Relaxed structures: Fm-3m Ir(111) on I4/mmm ZrH2(101)

14 cells of Ir(111) on 9 of ZrH2(101), with [11-2] along [1-5-1]; the film is strained by +2.3% and −1.9% in the plane and +0.0% along its normal. The learned potential PET-MAD placed the film on the substrate, for up to three pairs of terminations. DFT then relaxed up to 6 Å on each side of the interface, with the rest of the substrate held and the rest of the film rigid, and the same atoms of each slab alone.

The interface (H72Ir84Zr36), relaxed in r2SCAN+rVV10:
192
Lattice="-2.2132 -8.9458 0 9.9901 0 0 0 0 35.84" pbc="T T F"
H -1.283 -7.457 6.559
H 2.047 -7.457 6.559
H 5.377 -7.457 6.559
H 0.565 -4.475 6.559
H 3.895 -4.475 6.559
H 7.225 -4.475 6.559
H 2.412 -1.493 6.559
H 5.742 -1.493 6.559
H 9.072 -1.493 6.559
Zr 0.414 -6.45 7.424
Zr 3.744 -6.45 7.424
Zr 7.074 -6.45 7.424
Zr 2.261 -3.468 7.424
Zr 5.591 -3.468 7.424
Zr 8.921 -3.468 7.424
Zr 0.779 -0.486 7.424
Zr 4.109 -0.486 7.424
Zr 7.439 -0.486 7.424
H 0.216 -8.393 8.084
H 3.546 -8.393 8.084
H 6.876 -8.393 8.084
H -1.266 -5.411 8.084
H 2.064 -5.411 8.084
H 5.394 -5.411 8.084
H 0.581 -2.43 8.084
H 3.911 -2.43 8.084
H 7.241 -2.43 8.084
H 0.187 -6.312 9.452
H 3.517 -6.312 9.452
H 6.847 -6.312 9.452
H 2.035 -3.33 9.452
H 5.365 -3.33 9.452
H 8.695 -3.33 9.452
H 0.553 -0.348 9.452
H 3.883 -0.348 9.452
H 7.213 -0.348 9.452
Zr -0.003 -8.256 10.21
Zr 3.327 -8.256 10.21
Zr 6.657 -8.256 10.21
Zr 1.845 -5.274 10.21
Zr 5.175 -5.274 10.21
Zr 8.505 -5.274 10.21
Zr 0.362 -2.292 10.21
Zr 3.693 -2.292 10.21
Zr 7.023 -2.292 10.21
H -1.667 -7.225 10.892
H 1.663 -7.225 10.892
H 4.993 -7.225 10.892
H 0.181 -4.243 10.892
H 3.511 -4.243 10.892
H 6.841 -4.243 10.892
H 2.029 -1.261 10.892
H 5.359 -1.261 10.892
H 8.689 -1.261 10.892
H -0.196 -8.14 12.287
H 3.147 -8.125 12.277
H 6.469 -8.143 12.278
H 1.683 -5.167 12.276
H 4.99 -5.166 12.277
H 8.319 -5.161 12.301
H 0.178 -2.19 12.294
H 3.504 -2.178 12.287
H 6.834 -2.163 12.291
Zr 1.451 -7.108 12.988
Zr 4.809 -7.108 12.992
Zr 8.11 -7.112 12.982
Zr 0.005 -4.141 12.976
Zr 3.33 -4.113 12.998
Zr 6.626 -4.103 12.954
Zr 1.821 -1.134 12.971
Zr 5.142 -1.12 12.96
Zr 8.493 -1.132 12.964
H -0.198 -6.108 13.73
H 3.158 -6.091 13.678
H 6.504 -6.067 13.715
H 1.685 -3.085 13.706
H 5.011 -3.066 13.721
H 8.346 -3.111 13.713
H 0.202 -0.128 13.708
H 3.495 -0.135 13.687
H 6.853 -0.143 13.709
H 6.556 -4.091 15.016
H 5.102 -1.052 15.036
H 8.441 -1.087 15.033
H 4.771 -7.086 15.074
H 8.022 -7.12 15.094
H 1.4 -7.019 15.084
H 0.009 -4.128 15.054
H 3.354 -4.069 15.084
H 1.798 -1.083 15.09
H 8.101 -5.034 15.591
H 6.72 -2.056 15.595
H 0.05 -2.119 15.686
Zr 3.122 -6.031 15.76
H -0.423 -8.044 15.937
Zr -0.311 -6.027 15.948
Zr 6.44 -5.998 15.884
Zr 1.703 -3.085 15.902
Zr 8.324 -3.098 15.904
Zr 5.074 -2.998 15.945
H 3.381 -2.013 15.895
Zr 0.097 -0.198 15.94
Zr 6.806 -0.148 15.893
Zr 3.496 -0.04 15.902
H 6.191 -8.001 16.502
H 2.95 -7.915 16.45
H 4.766 -5.06 16.471
H 1.564 -5.03 16.518
Ir 5.643 -8.05 18.215
Ir 2.894 -7.478 18.158
Ir 4.751 -5.512 18.168
Ir 2.084 -4.904 18.193
Ir -0.595 -4.234 18.196
Ir 6.718 -3.635 18.164
Ir 8.575 -1.668 18.2
Ir 5.809 -1.094 18.218
Ir 7.571 -6.196 18.285
Ir 3.908 -2.959 18.348
Ir 1.285 -2.278 18.339
Ir -1.681 -8.714 18.439
Ir 0.206 -6.843 18.381
Ir 3.162 -0.42 18.417
Ir 4.42 -7.029 20.407
Ir 7.113 -7.657 20.539
Ir 1.733 -6.388 20.493
Ir -0.96 -5.737 20.533
Ir 6.337 -5.114 20.465
Ir 3.603 -4.479 20.471
Ir 0.9 -3.818 20.502
Ir 8.207 -3.186 20.484
Ir 5.524 -2.581 20.491
Ir 7.399 -0.642 20.462
Ir 4.73 -0.016 20.511
Ir -0.175 -8.309 20.609
Ir 2.796 -1.929 20.576
Ir 0.092 -1.273 20.555
Ir 4.035 -8.531 22.691
Ir 1.363 -7.897 22.726
Ir -1.365 -7.248 22.73
Ir 5.92 -6.616 22.696
Ir 3.257 -5.985 22.691
Ir 0.562 -5.345 22.712
Ir 7.825 -4.696 22.698
Ir 5.136 -4.074 22.691
Ir 2.448 -3.439 22.72
Ir -0.261 -2.791 22.711
Ir 7.033 -2.143 22.693
Ir 4.355 -1.515 22.71
Ir 1.639 -0.872 22.744
Ir 8.917 -0.222 22.717
Ir -1.734 -8.768 24.923
Ir 5.56 -8.129 24.923
Ir 2.864 -7.49 24.923
Ir 0.167 -6.851 24.923
Ir 7.461 -6.212 24.923
Ir 4.765 -5.573 24.923
Ir 2.069 -4.934 24.923
Ir -0.627 -4.295 24.923
Ir 6.666 -3.656 24.923
Ir 3.97 -3.017 24.923
Ir 1.274 -2.378 24.923
Ir 8.568 -1.739 24.923
Ir 5.872 -1.1 24.923
Ir 3.175 -0.461 24.923
Ir -0.208 -8.359 27.119
Ir 7.086 -7.72 27.119
Ir 4.39 -7.081 27.119
Ir 1.694 -6.442 27.119
Ir -1.003 -5.803 27.119
Ir 6.291 -5.164 27.119
Ir 3.595 -4.525 27.119
Ir 0.899 -3.887 27.119
Ir 8.193 -3.248 27.119
Ir 5.496 -2.608 27.119
Ir 2.8 -1.97 27.119
Ir 0.104 -1.331 27.119
Ir 7.398 -0.692 27.119
Ir 4.702 -0.053 27.119
Ir 4.01 -8.593 29.276
Ir 1.314 -7.954 29.276
Ir -1.383 -7.315 29.276
Ir 5.911 -6.676 29.276
Ir 3.215 -6.037 29.276
Ir 0.519 -5.398 29.276
Ir 7.813 -4.759 29.276
Ir 5.116 -4.12 29.276
Ir 2.42 -3.481 29.276
Ir -0.276 -2.842 29.276
Ir 7.018 -2.203 29.276
Ir 4.322 -1.564 29.276
Ir 1.625 -0.925 29.276
Ir 8.919 -0.286 29.276

The strained slab of Fm-3m Ir(111) alone (Ir84), relaxed in r2SCAN+rVV10:
84
Lattice="-2.2132 -8.9458 0 9.9901 0 0 0 0 24" pbc="T T F"
Ir -1.729 -8.683 6.534
Ir 5.565 -8.044 6.534
Ir 2.869 -7.405 6.534
Ir 0.172 -6.766 6.534
Ir 7.466 -6.127 6.534
Ir 4.77 -5.488 6.534
Ir 2.074 -4.849 6.534
Ir -0.623 -4.21 6.534
Ir 6.671 -3.571 6.534
Ir 3.975 -2.932 6.534
Ir 1.279 -2.293 6.534
Ir 8.573 -1.654 6.534
Ir 5.877 -1.015 6.534
Ir 3.18 -0.376 6.534
Ir 2.494 -8.912 8.698
Ir -0.203 -8.273 8.698
Ir 7.091 -7.634 8.698
Ir 4.395 -6.995 8.698
Ir 1.699 -6.356 8.698
Ir -0.997 -5.717 8.698
Ir 6.296 -5.078 8.698
Ir 3.6 -4.439 8.698
Ir 0.904 -3.8 8.698
Ir 8.198 -3.161 8.698
Ir 5.502 -2.522 8.698
Ir 2.805 -1.883 8.698
Ir 0.109 -1.244 8.698
Ir 7.403 -0.605 8.698
Ir 4.018 -8.503 10.9
Ir 1.321 -7.864 10.9
Ir -1.375 -7.225 10.9
Ir 5.919 -6.586 10.9
Ir 3.223 -5.947 10.9
Ir 0.527 -5.308 10.9
Ir 7.821 -4.669 10.9
Ir 5.124 -4.03 10.9
Ir 2.428 -3.391 10.9
Ir -0.268 -2.752 10.9
Ir 7.026 -2.113 10.9
Ir 4.329 -1.474 10.9
Ir 1.633 -0.835 10.9
Ir 8.927 -0.197 10.9
Ir -1.751 -8.726 13.118
Ir 5.542 -8.088 13.118
Ir 2.846 -7.449 13.118
Ir 0.15 -6.81 13.118
Ir 7.444 -6.171 13.118
Ir 4.747 -5.532 13.118
Ir 2.051 -4.893 13.118
Ir -0.645 -4.254 13.118
Ir 6.649 -3.615 13.118
Ir 3.953 -2.976 13.118
Ir 1.256 -2.337 13.118
Ir 8.55 -1.698 13.118
Ir 5.854 -1.059 13.118
Ir 3.158 -0.42 13.118
Ir -0.225 -8.318 15.314
Ir 7.069 -7.679 15.314
Ir 4.372 -7.04 15.314
Ir 1.676 -6.401 15.314
Ir -1.02 -5.762 15.314
Ir 6.274 -5.123 15.314
Ir 3.578 -4.484 15.314
Ir 0.881 -3.845 15.314
Ir 8.175 -3.206 15.314
Ir 5.479 -2.567 15.314
Ir 2.783 -1.928 15.314
Ir 0.086 -1.289 15.314
Ir 7.38 -0.65 15.314
Ir 4.684 -0.011 15.314
Ir 3.992 -8.552 17.471
Ir 1.296 -7.913 17.471
Ir -1.4 -7.274 17.471
Ir 5.894 -6.635 17.471
Ir 3.197 -5.996 17.471
Ir 0.501 -5.357 17.471
Ir 7.795 -4.718 17.471
Ir 5.099 -4.079 17.471
Ir 2.403 -3.44 17.471
Ir -0.294 -2.801 17.471
Ir 7 -2.162 17.471
Ir 4.304 -1.523 17.471
Ir 1.608 -0.884 17.471
Ir 8.902 -0.245 17.471
